Relaxed surfaces of Sc5Te3 (P63/mcm)

Miller indices refer to the conventional cell with roughly a = 8.5 Å, c = 5.8 Å. A slab's termination, or an adsorbate's site, needn't be the most stable one. Unless it was free, the lattice is the bulk crystal's, which may come from another functional.

A (10-10) slab (40 Sc and 24 Te atoms), relaxed in r2SCAN+rVV10:
64
Lattice="8.4872 0 0 0 11.5276 0 0 0 27.8595" pbc="T T F"
Te 5.907 4.323 7.333
Te 5.907 10.087 7.333
Te 2.566 1.441 7.352
Te 2.566 7.205 7.352
Sc 8.473 2.893 7.886
Sc 8.473 5.752 7.886
Sc 8.473 8.657 7.886
Sc 8.473 11.516 7.886
Sc 5.285 1.441 8.431
Sc 5.285 7.205 8.431
Sc 3.261 4.323 8.506
Sc 3.261 10.087 8.506
Sc 6.404 4.323 10.245
Sc 6.404 10.087 10.245
Sc 2.067 1.441 10.253
Te 7.472 1.441 10.26
Te 1.013 4.323 10.263
Sc 2.067 7.205 10.253
Te 7.472 7.205 10.26
Te 1.013 10.087 10.263
Sc 5.319 1.441 12.145
Sc 3.169 4.323 12.139
Sc 5.319 7.205 12.145
Sc 3.169 10.087 12.139
Sc 0.001 2.888 12.718
Sc 0.001 5.758 12.718
Sc 0.001 8.652 12.718
Sc 0.001 11.521 12.718
Te 2.617 1.441 13.064
Te 5.869 4.323 13.057
Te 2.617 7.205 13.064
Te 5.869 10.087 13.057
Te 6.861 1.441 14.795
Te 1.626 4.323 14.802
Te 6.861 7.205 14.795
Te 1.626 10.087 14.802
Sc 4.245 2.888 15.141
Sc 4.245 5.758 15.141
Sc 4.245 8.652 15.141
Sc 4.245 11.521 15.141
Sc 1.075 1.441 15.714
Sc 7.413 4.323 15.72
Sc 1.075 7.205 15.714
Sc 7.413 10.087 15.72
Te 3.228 1.441 17.599
Sc 6.311 1.441 17.606
Sc 2.16 4.323 17.615
Te 5.257 4.323 17.596
Te 3.228 7.205 17.599
Sc 6.311 7.205 17.606
Sc 2.16 10.087 17.615
Te 5.257 10.087 17.596
Sc 1.042 1.441 19.429
Sc 7.505 4.323 19.354
Sc 1.042 7.205 19.429
Sc 7.505 10.087 19.354
Sc 4.229 2.893 19.974
Sc 4.229 5.752 19.974
Sc 4.229 8.657 19.974
Sc 4.229 11.516 19.974
Te 6.81 1.441 20.507
Te 1.663 4.323 20.527
Te 6.81 7.205 20.507
Te 1.663 10.087 20.527

A (0001) slab (20 Sc and 12 Te atoms, net moment 8.6 μB), relaxed in r2SCAN+rVV10 with the first 16 atoms held:
32
Lattice="8.4872 0 0 -4.2436 7.3501 0 0 0 24.9929" pbc="T T F"
Te 3.239 0 10.332
Sc 6.304 0 10.332
Sc 1.092 1.891 10.332
Te -1.619 2.805 10.332
Te 2.624 4.545 10.332
Sc -3.152 5.459 10.332
Sc 4.244 2.45 11.779
Sc 0 4.9 11.779
Sc 2.182 0 13.214
Te 5.252 0 13.214
Sc -1.091 1.89 13.214
Te 1.618 2.802 13.214
Te -2.626 4.548 13.214
Sc 3.153 5.461 13.214
Sc 4.244 2.45 14.649
Sc 0 4.9 14.649
Te 5.135 0 7.268
Te 1.676 2.903 7.268
Te -2.567 4.447 7.268
Sc 1.915 0 7.758
Sc -0.958 1.659 7.758
Sc 3.286 5.691 7.758
Sc 4.244 2.45 8.795
Sc 0 4.9 8.795
Sc 6.355 0 15.929
Sc 1.066 1.847 15.929
Sc -3.177 5.503 15.929
Te 3.285 0 16.308
Te -1.643 2.845 16.308
Te 2.601 4.505 16.308
Sc 4.244 2.45 17.503
Sc 0 4.9 17.503

A (11-20) slab (60 Sc and 36 Te atoms, net moment 0.8 μB), relaxed in r2SCAN+rVV10:
96
Lattice="11.5276 0 0 0 14.7003 0 0 0 29.8609" pbc="T T F"
Te 4.323 0 7.586
Te 10.087 0 7.596
Sc 1.36 0 9.074
Sc 7.286 0 9.074
Te 1.475 2.943 9.077
Te 7.17 2.943 9.077
Te 1.475 11.757 9.077
Te 7.17 11.757 9.077
Sc 4.323 1.876 9.659
Sc 10.087 1.923 9.657
Sc 4.323 12.824 9.659
Sc 10.087 12.777 9.657
Sc 2.898 4.897 10.765
Sc 5.748 4.897 10.765
Sc 8.651 4.893 10.753
Sc 11.522 4.893 10.753
Sc 2.898 9.804 10.765
Sc 5.748 9.804 10.765
Sc 8.651 9.808 10.753
Sc 11.522 9.808 10.753
Te 4.323 7.35 11.488
Te 10.087 7.35 11.468
Sc 1.433 1.929 11.849
Sc 7.213 1.929 11.849
Sc 1.433 12.771 11.849
Sc 7.213 12.771 11.849
Te 4.323 2.828 12.327
Te 10.087 2.839 12.332
Te 4.323 11.873 12.327
Te 10.087 11.861 12.332
Sc 1.441 7.35 12.676
Sc 7.205 7.35 12.676
Sc 4.323 0 12.818
Sc 10.087 0 12.786
Te 1.442 4.577 13.333
Te 7.204 4.577 13.333
Te 1.442 10.123 13.333
Te 7.204 10.123 13.333
Sc 4.323 5.558 13.831
Sc 10.087 5.563 13.824
Sc 4.323 9.143 13.831
Sc 10.087 9.137 13.824
Te 1.443 0 13.957
Te 7.202 0 13.957
Sc 2.89 2.459 14.931
Sc 5.756 2.459 14.931
Sc 8.652 2.457 14.927
Sc 11.522 2.457 14.927
Sc 2.89 12.241 14.931
Sc 5.756 12.241 14.931
Sc 8.652 12.243 14.927
Sc 11.522 12.243 14.927
Te 4.323 0 15.921
Te 10.087 0 15.909
Sc 1.44 5.564 16.024
Sc 7.205 5.564 16.024
Sc 1.44 9.136 16.024
Sc 7.205 9.136 16.024
Te 4.323 4.579 16.526
Te 10.087 4.579 16.511
Te 4.323 10.121 16.526
Te 10.087 10.122 16.511
Sc 1.445 0 17.057
Sc 7.201 0 17.057
Sc 10.087 7.35 17.113
Sc 4.323 7.35 17.17
Te 1.438 2.84 17.522
Te 7.208 2.84 17.522
Te 1.438 11.86 17.522
Te 7.208 11.86 17.522
Sc 4.323 1.936 18.024
Sc 10.087 1.935 18.011
Sc 4.323 12.764 18.024
Sc 10.087 12.765 18.011
Te 1.433 7.35 18.391
Te 7.213 7.35 18.391
Sc 2.885 4.899 19.11
Sc 5.761 4.899 19.11
Sc 8.665 4.894 19.094
Sc 11.509 4.894 19.094
Sc 2.885 9.801 19.11
Sc 5.761 9.801 19.11
Sc 8.665 9.806 19.094
Sc 11.509 9.806 19.094
Sc 1.455 1.93 20.204
Sc 7.19 1.93 20.204
Sc 1.455 12.771 20.204
Sc 7.19 12.771 20.204
Sc 4.323 0 20.814
Sc 10.087 0 20.795
Te 4.323 2.946 20.801
Te 10.087 2.928 20.792
Te 4.323 11.754 20.801
Te 10.087 11.772 20.792
Te 1.44 0 22.243
Te 7.206 0 22.243

A (10-11) slab (60 Sc and 36 Te atoms, net moment 2.6 μB), relaxed in r2SCAN+rVV10:
96
Lattice="8.4872 0 0 0 18.6811 0 0 0 28.5716" pbc="T T F"
Te 6.011 6.119 7.934
Sc 3.344 7.307 7.861
Te 1.692 15.4 8.006
Sc 4.871 11.277 8.139
Sc 0.23 12.851 8.237
Sc 4.543 3.574 8.264
Te 3.446 0.751 8.404
Te 7.564 10.077 8.391
Te 1.809 4.818 8.783
Sc 2.077 10.234 8.819
Te 5.924 14.006 8.837
Sc 6.458 1.218 8.86
Sc 0.147 7.332 8.911
Sc 4.262 16.567 8.966
Sc 7.567 4.124 9.826
Sc 3.201 13.384 9.849
Sc 1.28 17.993 9.816
Sc 5.385 8.729 9.884
Te 6.969 17.356 10.12
Sc 4.314 5.508 10.448
Sc 0.022 14.743 10.438
Te 2.637 8.007 10.508
Sc 2.233 2.649 10.75
Sc 6.437 11.958 10.902
Te 5.281 2.741 10.964
Te 0.975 11.983 10.967
Sc 0.003 9.172 11.245
Sc 4.333 18.5 11.153
Te 6.919 6.658 11.427
Te 2.683 15.955 11.451
Sc 5.407 15.232 11.809
Sc 1.116 5.871 11.933
Sc 7.463 1.176 11.974
Sc 3.185 10.534 12.094
Te 1.694 0.451 12.54
Te 5.885 9.793 12.689
Sc 0.033 16.589 12.699
Sc 4.269 7.256 12.835
Te 3.262 4.458 13.106
Sc 6.319 4.491 13.196
Sc 2.042 13.77 13.178
Te 7.47 13.808 13.16
Sc 4.277 1.612 13.486
Sc 8.461 10.976 13.606
Te 5.891 17.73 13.581
Te 1.592 8.446 13.742
Sc 1.101 2.971 14.241
Sc 3.18 17.027 14.245
Sc 7.384 7.697 14.316
Sc 5.306 12.321 14.327
Te 6.896 2.229 14.833
Te 2.594 11.622 14.991
Sc 0.022 18.379 14.961
Sc 4.211 9.057 15.078
Sc 2.17 6.181 15.372
Te 1.012 15.546 15.414
Sc 6.438 15.585 15.398
Te 5.229 6.208 15.461
Sc 4.216 3.41 15.733
Te 2.598 0.873 15.874
Sc 8.452 12.766 15.879
Te 6.796 10.214 16.031
Sc 5.3 0.132 16.477
Sc 1.027 9.496 16.598
Sc 7.366 4.806 16.669
Sc 3.076 14.122 16.766
Te 1.569 4.01 17.136
Te 5.801 13.396 17.122
Sc 0.001 1.495 17.307
Sc 4.158 10.846 17.416
Te 3.21 7.926 17.601
Te 7.513 17.371 17.605
Sc 2.055 17.39 17.67
Sc 6.265 8.013 17.825
Te 5.843 2.655 18.064
Sc 4.173 5.154 18.125
Sc 8.461 14.609 18.139
Te 1.517 11.998 18.445
Sc 3.097 1.931 18.674
Sc 0.92 6.541 18.734
Sc 5.281 15.972 18.727
Sc 7.206 11.356 18.754
Sc 8.346 3.321 19.639
Sc 4.222 12.777 19.607
Sc 2.035 9.458 19.709
Te 2.557 15.346 19.745
Sc 6.417 0.439 19.755
Te 6.666 5.825 19.788
Te 0.931 0.587 20.174
Te 5.042 9.914 20.169
Sc 3.938 7.097 20.302
Sc 8.247 16.494 20.342
Sc 3.621 18.073 20.44
Te 2.481 4.543 20.637
Te 6.787 13.946 20.569
Sc 5.135 3.312 20.721
